Relaxed structures: Al0.25Ga0.75As0.875P0.125/AlAs0.6875P0.3125 on AlAs0.6875P0.3125(001)

Each layer is strained to the substrate's lattice, and an alloy is one quasirandom cell.

Bulk Al0.25Ga0.75As0.875P0.125, strained in its (001) plane (4 Al, 14 As, 12 Ga and 2 P atoms), relaxed in r2SCAN+rVV10:
32
Lattice="7.9224 0 0 0 7.9224 0 0 0 11.3003" pbc="T T T"
Ga 3.96 0.001 0.708
Ga 0.007 3.967 0.702
Ga 3.954 3.959 0.697
Al 7.921 7.917 0.714
As 1.988 3.97 2.131
As 5.934 3.973 2.13
As 1.986 7.913 2.131
As 5.936 7.909 2.13
Ga 1.985 1.981 3.532
Ga 5.938 1.974 3.536
Ga 2.028 5.942 3.573
Al 5.893 5.949 3.583
As 0.006 1.971 4.956
As 3.955 1.975 4.958
As 0.004 5.953 4.954
P 3.953 5.95 4.962
Ga 3.957 4.005 6.324
Al 0.003 3.964 6.351
Al 0.048 7.92 6.393
Ga 3.917 7.881 6.361
As 1.987 3.966 7.757
As 5.935 3.968 7.755
P 1.99 7.915 7.759
As 5.936 7.916 7.754
Ga 1.992 1.937 9.133
Ga 1.985 5.982 9.143
Ga 5.931 1.98 9.173
Ga 5.938 5.943 9.181
As 0.01 1.972 10.579
As 3.951 1.974 10.584
As 3.953 5.948 10.585
As 0.009 5.951 10.58

A superlattice of the two layers (30 Al, 39 As, 18 Ga and 9 P atoms), relaxed in r2SCAN:
96
Lattice="7.9224 0 0 0 7.9224 0 0 0 33.7472" pbc="T T T"
Ga 3.962 0.005 0.715
Ga 3.976 3.955 0.702
Ga 7.907 3.972 0.711
Al 7.919 7.913 0.725
As 1.989 3.97 2.116
As 1.986 7.912 2.133
As 5.935 7.908 2.141
As 5.933 3.972 2.157
Ga 1.984 1.984 3.527
Ga 5.938 1.969 3.548
Ga 2.03 5.938 3.569
Al 5.894 5.952 3.594
As 0.01 1.971 4.959
As 3.951 1.976 4.96
As 0.009 5.952 4.955
P 3.951 5.951 4.965
Ga 3.956 4.006 6.326
Al 0.005 3.964 6.351
Al 0.05 7.919 6.392
Ga 3.916 7.883 6.362
As 1.986 3.966 7.757
As 5.936 3.969 7.753
P 1.989 7.915 7.758
As 5.937 7.916 7.753
Ga 1.991 1.937 9.131
Ga 1.983 5.983 9.14
Ga 5.93 1.981 9.169
Ga 5.937 5.942 9.181
As 0.011 1.972 10.575
As 3.949 1.973 10.58
As 3.949 5.948 10.582
As 0.01 5.951 10.577
Ga 3.961 0.001 12.004
Ga 0.014 3.967 11.996
Ga 3.946 3.959 11.993
Al 7.921 7.918 12.007
As 1.986 3.968 13.442
As 5.935 3.972 13.404
As 1.984 7.913 13.423
As 5.938 7.91 13.421
Ga 1.982 1.969 14.837
Ga 5.941 1.983 14.814
Al 5.894 5.939 14.856
Ga 2.028 5.952 14.875
As 3.97 1.972 16.25
As 7.914 1.971 16.249
P 3.971 5.951 16.25
As 7.912 5.952 16.243
Al 3.963 4.002 17.607
Al 7.921 3.966 17.642
Al 4 7.881 17.649
Al 7.883 7.918 17.685
As 1.99 3.966 19.043
As 5.933 3.967 19.044
P 5.933 7.915 19.044
As 1.989 7.917 19.059
Al 5.932 1.939 20.42
Al 5.944 5.983 20.428
Al 1.989 1.988 20.471
Al 1.978 5.934 20.479
As 3.978 1.985 21.883
As 7.905 1.985 21.868
As 3.978 5.937 21.868
As 7.906 5.938 21.883
Al 7.919 0.003 23.291
Al 4.01 3.971 23.312
Al 7.872 3.959 23.321
Al 3.964 7.913 23.282
As 1.986 3.97 24.7
P 5.935 3.97 24.704
As 1.987 7.914 24.703
As 5.935 7.915 24.706
Al 2.024 1.978 26.109
Al 5.9 2.023 26.064
Al 1.983 5.945 26.143
Al 5.939 5.902 26.099
P 3.978 1.981 27.458
As 7.908 1.981 27.457
P 3.976 5.942 27.457
P 7.907 5.942 27.454
Al 3.965 3.963 28.782
Al 7.92 4.004 28.818
Al 4.011 7.92 28.801
Al 7.872 7.88 28.836
As 1.99 3.968 30.215
As 5.933 3.967 30.22
As 1.988 7.916 30.196
P 5.934 7.916 30.21
Al 5.947 1.937 31.589
Al 1.975 1.976 31.624
Al 1.99 5.947 31.634
Al 5.932 5.985 31.597
As 3.971 1.972 33.022
As 7.913 1.97 33.044
As 3.971 5.95 33.041
As 7.912 5.955 33.026
